Relaxed structures: CaMg2InO

Superlattices of CaMg2InO and SrMg2InO were built with (001) interfaces. Each has n planes of Ca and then n of Sr, and n was varied. Each stands free: its atoms and lattice relaxed, so the two kinds of layer share one in-plane lattice. The two pure crystals are given unstrained, in the same structure.

SrCaMg4In2O2 (P4/mmm), 1 + 1 superlattice, unstable to distortion according to a learned potential, relaxed in PBEsol (VASP):
{"group": "P4/mmm", "cell": {"a": 4.471, "c": 9.672}, "sites": [["Ca", "1d", 0.5, 0.5, 0.5], ["In", "1a", 0, 0, 0], ["In", "1b", 0, 0, 0.5], ["Mg", "4i", 0, 0.5, 0.2596], ["O", "2h", 0.5, 0.5, 0.2596], ["Sr", "1c", 0.5, 0.5, 0]]}

SrCaMg4In2O2 (P4/mmm), 2 + 2 superlattice, unstable to distortion according to a learned potential, relaxed in r2SCAN (VASP):
{"group": "P4/mmm", "cell": {"a": 4.476, "c": 19.525}, "sites": [["Ca", "2h", 0.5, 0.5, 0.3793], ["In", "2g", 0, 0, 0.1282], ["In", "2g", 0, 0, 0.3786], ["Mg", "2e", 0, 0.5, 0.5], ["Mg", "2f", 0, 0.5, 0], ["Mg", "4i", 0, 0.5, 0.259], ["O", "1c", 0.5, 0.5, 0], ["O", "1d", 0.5, 0.5, 0.5], ["O", "2h", 0.5, 0.5, 0.2586], ["Sr", "2h", 0.5, 0.5, 0.1293]]}

SrCaMg4In2O2 (P4/mmm), 2 + 2 superlattice, unstable to distortion according to a learned potential, relaxed in PBEsol (VASP):
{"group": "P4/mmm", "cell": {"a": 4.471, "c": 19.344}, "sites": [["Ca", "2h", 0.5, 0.5, 0.3792], ["In", "2g", 0, 0, 0.1286], ["In", "2g", 0, 0, 0.3787], ["Mg", "2e", 0, 0.5, 0.5], ["Mg", "2f", 0, 0.5, 0], ["Mg", "4i", 0, 0.5, 0.2586], ["O", "1c", 0.5, 0.5, 0], ["O", "1d", 0.5, 0.5, 0.5], ["O", "2h", 0.5, 0.5, 0.2587], ["Sr", "2h", 0.5, 0.5, 0.1292]]}

SrMg2InO (P4/mmm), unstable to distortion according to a learned potential, relaxed in PBEsol (VASP):
{"group": "P4/mmm", "cell": {"a": 4.527, "c": 4.957}, "sites": [["In", "1a", 0, 0, 0], ["Mg", "2e", 0, 0.5, 0.5], ["O", "1d", 0.5, 0.5, 0.5], ["Sr", "1c", 0.5, 0.5, 0]]}
